Relaxed structures from a DFT study of these cases:
- Ti (P63/mmc)
- pseudomorphic Ti on bare θ-TaN(0001), ending in Ta

They can include metastable forms and reference structures, such as a clean host or a free molecule. Learned potentials proposed many of the starting structures, and made any amorphous part.

Whole layers (N3Ta4Ti, net moment 2 μB), relaxed in r2SCAN+rVV10 with the first 3 atoms held:
8
Lattice="2.5375 -1.465 0 0 2.93 0 0 0 30.6" pbc="T T F"
Ta 0 0 2
N 0.846 1.465 3.44
Ta 0 0 4.88
N 0.846 1.465 6.321
Ta 0 0 7.767
N 0.846 1.465 9.18
Ta 0 0 10.653
Ti 0.846 1.465 13.039

Whole layers (N3Ta4Ti, net moment 1.9 μB), relaxed in r2SCAN+rVV10 with the first 3 atoms held:
8
Lattice="2.5375 -1.465 0 0 2.93 0 0 0 30.6" pbc="T T F"
Ta 0 0 2
N 0.846 1.465 3.44
Ta 0 0 4.88
N 0.846 1.465 6.327
Ta 0 0 7.766
N 0.846 1.465 9.194
Ta 0 0 10.65
Ti 1.692 0 13.001

Whole layers (N3Ta4Ti, net moment 2.2 μB), relaxed in r2SCAN+rVV10 with the first 3 atoms held:
8
Lattice="2.5375 -1.465 0 0 2.93 0 0 0 30.6" pbc="T T F"
Ta 0 0 2
N 0.846 1.465 3.44
Ta 0 0 4.88
N 0.846 1.465 6.325
Ta 0 0 7.767
N 0.846 1.465 9.191
Ta 0 0 10.649
Ti 0 0 13.339

Whole layers (N3Ta4Ti, net moment 1.3 μB), relaxed in r2SCAN+rVV10 with the first 3 atoms held:
8
Lattice="2.5375 -1.465 0 0 2.93 0 0 0 30.6" pbc="T T F"
Ta 0 0 2
N 0.846 1.465 3.44
Ta 0 0 4.88
N 0.846 1.465 6.323
Ta 2.536 -1.463 7.766
N 0.843 1.47 9.187
Ta 0.006 2.92 10.653
Ti 1.426 0.46 12.985

Whole layers (N3Ta4Ti, net moment 0.6 μB), relaxed in PBEsol with the first 3 atoms held:
8
Lattice="2.5375 -1.465 0 0 2.93 0 0 0 30.6" pbc="T T F"
Ta 0 0 2
N 0.846 1.465 3.44
Ta 0 0 4.88
N 0.846 1.466 6.315
Ta 2.536 -1.462 7.756
N 0.843 1.469 9.163
Ta 0.012 2.91 10.627
Ti 1.293 0.69 12.97

Whole layers (N3Ta4Ti, net moment 0.5 μB), relaxed in rev-vdW-DF2 with the first 3 atoms held:
8
Lattice="2.5375 -1.465 0 0 2.93 0 0 0 30.6" pbc="T T F"
Ta 0 0 2
N 0.846 1.465 3.44
Ta 0 0 4.88
N 0.846 1.466 6.327
Ta 2.536 -1.462 7.78
N 0.843 1.469 9.199
Ta 0.011 2.911 10.678
Ti 1.289 0.697 13.042

Whole layers (N3Ta4Ti, net moment 0.7 μB), relaxed in RPBE with the first 3 atoms held:
8
Lattice="2.5375 -1.465 0 0 2.93 0 0 0 30.6" pbc="T T F"
Ta 0 0 2
N 0.846 1.465 3.44
Ta 0 0 4.88
N 0.846 1.466 6.343
Ta 2.536 -1.462 7.812
N 0.843 1.47 9.248
Ta 0.01 2.912 10.74
Ti 1.286 0.703 13.149

Whole layers (N3Ta4Ti, net moment 1.3 μB), relaxed in r2SCAN+rVV10 with the first 3 atoms held:
8
Lattice="2.5375 -1.465 0 0 2.93 0 0 0 30.6" pbc="T T F"
Ta 0 0 2
N 0.846 1.465 3.44
Ta 0 0 4.88
N 0.846 1.465 6.321
Ta 2.536 -1.463 7.766
N 0.844 1.468 9.18
Ta 0.005 2.922 10.655
Ti 1.109 1.012 13.008

Whole layers (N3Ta4Ti2, net moment 1 μB), relaxed in r2SCAN+rVV10 with the first 3 atoms held:
9
Lattice="2.5375 -1.465 0 0 2.93 0 0 0 30.6" pbc="T T F"
Ta 0 0 2
N 0.846 1.465 3.44
Ta 0 0 4.88
N 0.846 1.465 6.323
Ta 2.537 -1.464 7.768
N 0.846 1.465 9.188
Ta 0.008 2.916 10.646
Ti 1.45 0.418 13.086
Ti 2.317 -1.084 15.293

Whole layers (N3Ta4Ti2, net moment 1.2 μB), relaxed in r2SCAN+rVV10 with the first 3 atoms held:
9
Lattice="2.5375 -1.465 0 0 2.93 0 0 0 30.6" pbc="T T F"
Ta 0 0 2
N 0.846 1.465 3.44
Ta 0 0 4.88
N 0.846 1.465 6.32
Ta 2.536 -1.463 7.768
N 0.845 1.466 9.178
Ta 0.009 2.914 10.646
Ti 1.241 0.781 13.098
Ti 0.366 2.296 15.304

Whole layers (N3Ta4Ti2, net moment 1.8 μB), relaxed in r2SCAN+rVV10 with the first 3 atoms held:
9
Lattice="2.5375 -1.465 0 0 2.93 0 0 0 30.6" pbc="T T F"
Ta 0 0 2
N 0.846 1.465 3.44
Ta 0 0 4.88
N 0.846 1.465 6.321
Ta 2.536 -1.463 7.768
N 0.844 1.468 9.181
Ta 0.008 2.916 10.647
Ti 1.309 0.663 13.071
Ti 0.04 2.861 15.352

Whole layers (N3Ta4Ti2, net moment 2.3 μB), relaxed in r2SCAN+rVV10 with the first 3 atoms held:
9
Lattice="2.5375 -1.465 0 0 2.93 0 0 0 30.6" pbc="T T F"
Ta 0 0 2
N 0.846 1.465 3.44
Ta 0 0 4.88
N 0.846 1.465 6.325
Ta 2.536 -1.464 7.767
N 0.844 1.466 9.189
Ta 0.007 2.916 10.647
Ti 1.459 0.271 13.052
Ti 0.221 1.023 15.355

Whole layers (N3Ta4Ti2, net moment 0.9 μB), relaxed in r2SCAN+rVV10 with the first 3 atoms held:
9
Lattice="2.5375 -1.465 0 0 2.93 0 0 0 30.6" pbc="T T F"
Ta 0 0 2
N 0.846 1.465 3.44
Ta 0 0 4.88
N 0.846 1.465 6.321
Ta 0 0 7.768
N 0.846 1.465 9.175
Ta 0 0 10.65
Ti 0.846 1.465 13.11
Ti 1.692 0 15.33

Whole layers (N3Ta4Ti2, net moment 0.7 μB), relaxed in r2SCAN+rVV10 with the first 3 atoms held:
9
Lattice="2.5375 -1.465 0 0 2.93 0 0 0 30.6" pbc="T T F"
Ta 0 0 2
N 0.846 1.465 3.44
Ta 0 0 4.88
N 0.846 1.465 6.321
Ta 0.001 0 7.769
N 0.847 1.465 9.175
Ta 0.001 0 10.65
Ti 0.848 1.465 13.122
Ti 0.002 0 15.331

Whole layers (N3Ta4Ti2, net moment 2.9 μB), relaxed in r2SCAN+rVV10 with the first 3 atoms held:
9
Lattice="2.5375 -1.465 0 0 2.93 0 0 0 30.6" pbc="T T F"
Ta 0 0 2
N 0.846 1.465 3.44
Ta 0 0 4.88
N 0.846 1.465 6.322
Ta 0 0 7.768
N 0.845 1.466 9.177
Ta 0 0 10.651
Ti 0.858 1.443 13.092
Ti 2.115 -0.73 15.393

Whole layers (N3Ta4Ti2, net moment 1.1 μB), relaxed in r2SCAN+rVV10 with the first 3 atoms held:
9
Lattice="2.5375 -1.465 0 0 2.93 0 0 0 30.6" pbc="T T F"
Ta 0 0 2
N 0.846 1.465 3.44
Ta 0 0 4.88
N 0.846 1.465 6.328
Ta 0 0 7.767
N 0.846 1.465 9.195
Ta 0 0 10.646
Ti 1.692 0 13.065
Ti 0 0 15.266

Whole layers (N3Ta4Ti2, net moment 1.6 μB), relaxed in r2SCAN+rVV10 with the first 3 atoms held:
9
Lattice="2.5375 -1.465 0 0 2.93 0 0 0 30.6" pbc="T T F"
Ta 0 0 2
N 0.846 1.465 3.44
Ta 0 0 4.88
N 0.846 1.465 6.327
Ta 0 0 7.767
N 0.846 1.465 9.193
Ta 0 0 10.646
Ti 1.692 0 13.048
Ti 0.846 1.465 15.271

Whole layers (N3Ta4Ti2, net moment 2.3 μB), relaxed in r2SCAN+rVV10 with the first 3 atoms held:
9
Lattice="2.5375 -1.465 0 0 2.93 0 0 0 30.6" pbc="T T F"
Ta 0 0 2
N 0.846 1.465 3.44
Ta 0 0 4.88
N 0.846 1.465 6.325
Ta 2.536 1.464 7.767
N 0.844 1.464 9.189
Ta 0.006 0.014 10.647
Ti 1.457 -0.27 13.052
Ti 0.217 1.909 15.356

Whole layers (N3Ta4Ti2, net moment 0.9 μB), relaxed in r2SCAN+rVV10 with the first 3 atoms held:
9
Lattice="2.5375 -1.465 0 0 2.93 0 0 0 30.6" pbc="T T F"
Ta 0 0 2
N 0.846 1.465 3.44
Ta 0 0 4.88
N 0.846 1.465 6.329
Ta 0 0 7.768
N 0.846 1.465 9.191
Ta 0 0 10.643
Ti 0 0 13.387
Ti 0.846 1.465 15.53

Whole layers (N3Ta4Ti2, net moment 0.7 μB), relaxed in r2SCAN+rVV10 with the first 3 atoms held:
9
Lattice="2.5375 -1.465 0 0 2.93 0 0 0 30.6" pbc="T T F"
Ta 0 0 2
N 0.846 1.465 3.44
Ta 0 0 4.88
N 0.846 1.465 6.321
Ta 2.537 1.465 7.768
N 0.847 1.465 9.175
Ta 0.004 0 10.649
Ti 0.934 1.465 13.121
Ti 0.075 0 15.329

Whole layers (N3Ta4Ti2, net moment 1.4 μB), relaxed in r2SCAN+rVV10 with the first 3 atoms held:
9
Lattice="2.5375 -1.465 0 0 2.93 0 0 0 30.6" pbc="T T F"
Ta 0 0 2
N 0.846 1.465 3.44
Ta 0 0 4.88
N 0.846 1.465 6.326
Ta 0 2.929 7.767
N 0.846 1.465 9.192
Ta 2.535 -1.461 10.645
Ti 1.779 -0.151 13.064
Ti 0.94 1.301 15.28

Whole layers (N3Ta4Ti2, net moment 0.4 μB), relaxed in PBEsol with the first 3 atoms held:
9
Lattice="2.5375 -1.465 0 0 2.93 0 0 0 30.6" pbc="T T F"
Ta 0 0 2
N 0.846 1.465 3.44
Ta 0 0 4.88
N 0.845 1.466 6.314
Ta 2.536 -1.463 7.756
N 0.845 1.466 9.16
Ta 0.008 2.916 10.622
Ti 1.166 0.91 13.052
Ti 0.295 2.419 15.197

Whole layers (N3Ta4Ti2, net moment 0.2 μB), relaxed in rev-vdW-DF2 with the first 3 atoms held:
9
Lattice="2.5375 -1.465 0 0 2.93 0 0 0 30.6" pbc="T T F"
Ta 0 0 2
N 0.846 1.465 3.44
Ta 0 0 4.88
N 0.846 1.466 6.326
Ta 2.536 -1.463 7.781
N 0.845 1.466 9.196
Ta 0.009 2.915 10.674
Ti 1.171 0.903 13.12
Ti 0.3 2.41 15.285

Whole layers (N3Ta4Ti2, net moment 0.8 μB), relaxed in RPBE with the first 3 atoms held:
9
Lattice="2.5375 -1.465 0 0 2.93 0 0 0 30.6" pbc="T T F"
Ta 0 0 2
N 0.846 1.465 3.44
Ta 0 0 4.88
N 0.846 1.465 6.342
Ta 2.537 -1.464 7.812
N 0.846 1.465 9.244
Ta 0.008 2.916 10.735
Ti 1.171 0.902 13.235
Ti 0.299 2.413 15.475

Whole layers (N3Ta4Ti3, net moment 0.7 μB), relaxed in r2SCAN+rVV10 with the first 3 atoms held:
10
Lattice="2.5375 -1.465 0 0 2.93 0 0 0 30.6" pbc="T T F"
Ta 0 0 2
N 0.846 1.465 3.44
Ta 0 0 4.88
N 0.846 1.466 6.32
Ta 2.536 -1.463 7.767
N 0.844 1.468 9.179
Ta 0.01 2.913 10.648
Ti 1.28 0.712 13.054
Ti 0.399 2.239 15.46
Ti 2.088 -0.687 17.675

Whole layers (N3Ta4Ti3, net moment 1.5 μB), relaxed in r2SCAN+rVV10 with the first 3 atoms held:
10
Lattice="2.5375 -1.465 0 0 2.93 0 0 0 30.6" pbc="T T F"
Ta 0 0 2
N 0.846 1.465 3.44
Ta 0 0 4.88
N 0.845 1.465 6.322
Ta 2.537 -1.465 7.767
N 0.845 1.465 9.178
Ta 2.535 1.466 10.652
Ti 0.823 1.469 13.083
Ti 2.514 1.469 15.494
Ti 0.822 1.469 17.702

Whole layers (N3Ta4Ti3, net moment 2.1 μB), relaxed in r2SCAN+rVV10 with the first 3 atoms held:
10
Lattice="2.5375 -1.465 0 0 2.93 0 0 0 30.6" pbc="T T F"
Ta 0 0 2
N 0.846 1.465 3.44
Ta 0 0 4.88
N 0.846 1.465 6.321
Ta 2.537 1.465 7.768
N 0.845 1.465 9.177
Ta 0 0 10.652
Ti 0.884 1.462 13.087
Ti 0.028 -0.003 15.504
Ti 1.719 -0.003 17.727

Whole layers (N3Ta4Ti3, net moment 1.4 μB), relaxed in r2SCAN+rVV10 with the first 3 atoms held:
10
Lattice="2.5375 -1.465 0 0 2.93 0 0 0 30.6" pbc="T T F"
Ta 0 0 2
N 0.846 1.465 3.44
Ta 0 0 4.88
N 0.846 1.465 6.321
Ta 0.002 0 7.768
N 0.85 1.465 9.184
Ta 2.521 1.465 10.648
Ti 2.331 0 13.053
Ti 0.556 0 15.45
Ti 1.396 1.465 17.668

Whole layers (N3Ta4Ti3, net moment 2.2 μB), relaxed in r2SCAN+rVV10 with the first 3 atoms held:
10
Lattice="2.5375 -1.465 0 0 2.93 0 0 0 30.6" pbc="T T F"
Ta 0 0 2
N 0.846 1.465 3.44
Ta 0 0 4.88
N 0.846 1.465 6.328
Ta 0 0 7.767
N 0.846 1.465 9.195
Ta 0 0 10.648
Ti 1.694 0 13.038
Ti 0.003 0 15.407
Ti 1.695 0 17.636

Whole layers (N3Ta4Ti3, net moment 1.5 μB), relaxed in r2SCAN+rVV10 with the first 3 atoms held:
10
Lattice="2.5375 -1.465 0 0 2.93 0 0 0 30.6" pbc="T T F"
Ta 0 0 2
N 0.846 1.465 3.44
Ta 0 0 4.88
N 0.846 1.465 6.321
Ta 2.536 -1.463 7.768
N 0.844 1.468 9.183
Ta 0.008 2.916 10.649
Ti 1.355 0.581 13.05
Ti 2.242 -0.954 15.44
Ti 1.382 0.534 17.64

Whole layers (N3Ta4Ti3, net moment 2.4 μB), relaxed in r2SCAN+rVV10 with the first 3 atoms held:
10
Lattice="2.5375 -1.465 0 0 2.93 0 0 0 30.6" pbc="T T F"
Ta 0 0 2
N 0.846 1.465 3.44
Ta 0 0 4.88
N 0.846 1.465 6.326
Ta 0 0 7.767
N 0.846 1.465 9.193
Ta 0 2.93 10.647
Ti 1.691 0.003 13.047
Ti 0.845 1.468 15.464
Ti 2.536 -1.462 17.696

Whole layers (N3Ta4Ti3, net moment 2.4 μB), relaxed in r2SCAN+rVV10 with the first 3 atoms held:
10
Lattice="2.5375 -1.465 0 0 2.93 0 0 0 30.6" pbc="T T F"
Ta 0 0 2
N 0.846 1.465 3.44
Ta 0 0 4.88
N 0.846 1.465 6.325
Ta 0 2.93 7.767
N 0.846 1.464 9.191
Ta 0.006 0.01 10.648
Ti 1.547 -0.245 13.041
Ti 0.691 1.206 15.465
Ti 1.538 -0.252 17.681

Whole layers (N3Ta4Ti3, net moment 1.5 μB), relaxed in r2SCAN+rVV10 with the first 3 atoms held:
10
Lattice="2.5375 -1.465 0 0 2.93 0 0 0 30.6" pbc="T T F"
Ta 0 0 2
N 0.846 1.465 3.44
Ta 0 0 4.88
N 0.846 1.466 6.32
Ta 2.536 -1.463 7.767
N 0.844 1.468 9.177
Ta 0.007 2.917 10.648
Ti 1.196 0.86 13.055
Ti 0.306 2.4 15.443
Ti 1.166 0.91 17.645

Whole layers (N3Ta4Ti3, net moment 0.9 μB), relaxed in r2SCAN+rVV10 with the first 3 atoms held:
10
Lattice="2.5375 -1.465 0 0 2.93 0 0 0 30.6" pbc="T T F"
Ta 0 0 2
N 0.846 1.465 3.44
Ta 0 0 4.88
N 0.846 1.465 6.321
Ta 2.537 -1.464 7.768
N 0.845 1.467 9.183
Ta 0.009 2.914 10.649
Ti 1.353 0.586 13.05
Ti 2.239 -0.949 15.441
Ti 1.38 0.539 17.641

Whole layers (N3Ta4Ti3, net moment 0.9 μB), relaxed in r2SCAN+rVV10 with the first 3 atoms held:
10
Lattice="2.5375 -1.465 0 0 2.93 0 0 0 30.6" pbc="T T F"
Ta 0 0 2
N 0.846 1.465 3.44
Ta 0 0 4.88
N 0.845 1.466 6.32
Ta 2.536 -1.463 7.768
N 0.844 1.468 9.177
Ta 0.007 2.917 10.648
Ti 1.196 0.857 13.056
Ti 0.31 2.399 15.443
Ti 1.167 0.91 17.645

Whole layers (N3Ta4Ti3), relaxed in r2SCAN+rVV10 with the first 3 atoms held:
10
Lattice="2.5375 -1.465 0 0 2.93 0 0 0 30.6" pbc="T T F"
Ta 0 0 2
N 0.846 1.465 3.44
Ta 0 0 4.88
N 0.846 1.465 6.324
Ta 2.537 -1.464 7.767
N 0.844 1.467 9.189
Ta 0.006 2.918 10.649
Ti 1.486 0.274 13.044
Ti 0.312 1.113 15.538
Ti 1.173 -0.334 17.72

Whole layers (N3Ta4Ti3, net moment 0.1 μB), relaxed in r2SCAN+rVV10 with the first 3 atoms held:
10
Lattice="2.5375 -1.465 0 0 2.93 0 0 0 30.6" pbc="T T F"
Ta 0 0 2
N 0.846 1.465 3.44
Ta 0 0 4.88
N 0.846 1.465 6.324
Ta 2.537 -1.464 7.767
N 0.844 1.467 9.189
Ta 0.006 2.919 10.649
Ti 1.478 0.291 13.043
Ti 0.22 1.107 15.534
Ti 1.893 1.093 17.722

Whole layers (N3Ta4Ti3, net moment 1.8 μB), relaxed in r2SCAN+rVV10 with the first 3 atoms held:
10
Lattice="2.5375 -1.465 0 0 2.93 0 0 0 30.6" pbc="T T F"
Ta 0 0 2
N 0.846 1.465 3.44
Ta 0 0 4.88
N 0.846 1.465 6.325
Ta 2.537 1.464 7.767
N 0.845 1.464 9.191
Ta 0.005 0.01 10.648
Ti 1.549 -0.247 13.041
Ti 0.697 1.208 15.464
Ti 1.548 -0.248 17.679

Whole layers (N3Ta4Ti3, net moment 1.8 μB), relaxed in r2SCAN+rVV10 with the first 3 atoms held:
10
Lattice="2.5375 -1.465 0 0 2.93 0 0 0 30.6" pbc="T T F"
Ta 0 0 2
N 0.846 1.465 3.44
Ta 0 0 4.88
N 0.846 1.465 6.325
Ta 0 0.001 7.767
N 0.845 1.467 9.191
Ta 0.006 2.922 10.648
Ti 1.55 0.248 13.041
Ti 0.698 1.723 15.464
Ti 1.548 0.248 17.678

Whole layers (N3Ta4Ti3, net moment 2.2 μB), relaxed in r2SCAN+rVV10 with the first 3 atoms held:
10
Lattice="2.5375 -1.465 0 0 2.93 0 0 0 30.6" pbc="T T F"
Ta 0 0 2
N 0.846 1.465 3.44
Ta 0 0 4.88
N 0.846 1.465 6.321
Ta 0 0 7.767
N 0.845 1.465 9.178
Ta 2.537 -1.465 10.651
Ti 0.85 1.465 13.083
Ti 1.694 0 15.513
Ti 0.004 0 17.741

Whole layers (N3Ta4Ti3, net moment 2.2 μB), relaxed in r2SCAN+rVV10 with the first 3 atoms held:
10
Lattice="2.5375 -1.465 0 0 2.93 0 0 0 30.6" pbc="T T F"
Ta 0 0 2
N 0.846 1.465 3.44
Ta 0 0 4.88
N 0.846 1.465 6.321
Ta 0 0 7.767
N 0.846 1.465 9.179
Ta 0 0 10.651
Ti 0.847 1.465 13.08
Ti 1.692 0 15.503
Ti 0.847 1.465 17.721

Whole layers (N3Ta4Ti3, net moment 1.6 μB), relaxed in r2SCAN+rVV10 with the first 3 atoms held:
10
Lattice="2.5375 -1.465 0 0 2.93 0 0 0 30.6" pbc="T T F"
Ta 0 0 2
N 0.846 1.465 3.44
Ta 0 0 4.88
N 0.846 1.465 6.321
Ta 0 0 7.767
N 0.846 1.465 9.179
Ta 0 0 10.651
Ti 0.846 1.466 13.08
Ti 1.692 0 15.503
Ti 0.846 1.464 17.721

Whole layers (N3Ta4Ti3, net moment 0.2 μB), relaxed in PBEsol with the first 3 atoms held:
10
Lattice="2.5375 -1.465 0 0 2.93 0 0 0 30.6" pbc="T T F"
Ta 0 0 2
N 0.846 1.465 3.44
Ta 0 0 4.88
N 0.846 1.465 6.315
Ta 0 2.929 7.756
N 0.846 1.464 9.16
Ta 0 2.929 10.623
Ti 0.846 1.464 13.049
Ti 1.692 -0.001 15.388
Ti 0.846 1.464 17.517

Whole layers (N3Ta4Ti3), relaxed in rev-vdW-DF2 with the first 3 atoms held:
10
Lattice="2.5375 -1.465 0 0 2.93 0 0 0 30.6" pbc="T T F"
Ta 0 0 2
N 0.846 1.465 3.44
Ta 0 0 4.88
N 0.846 1.465 6.327
Ta 0 0.001 7.78
N 0.846 1.466 9.196
Ta 0 0.001 10.675
Ti 0.846 1.466 13.118
Ti 1.691 0.001 15.478
Ti 0.845 1.467 17.632

Whole layers (N3Ta4Ti3, net moment 1.2 μB), relaxed in RPBE with the first 3 atoms held:
10
Lattice="2.5375 -1.465 0 0 2.93 0 0 0 30.6" pbc="T T F"
Ta 0 0 2
N 0.846 1.465 3.44
Ta 0 0 4.88
N 0.846 1.465 6.343
Ta 0 2.929 7.812
N 0.846 1.464 9.245
Ta 0 2.929 10.738
Ti 0.846 1.464 13.218
Ti 1.692 -0.002 15.65
Ti 0.846 1.462 17.902
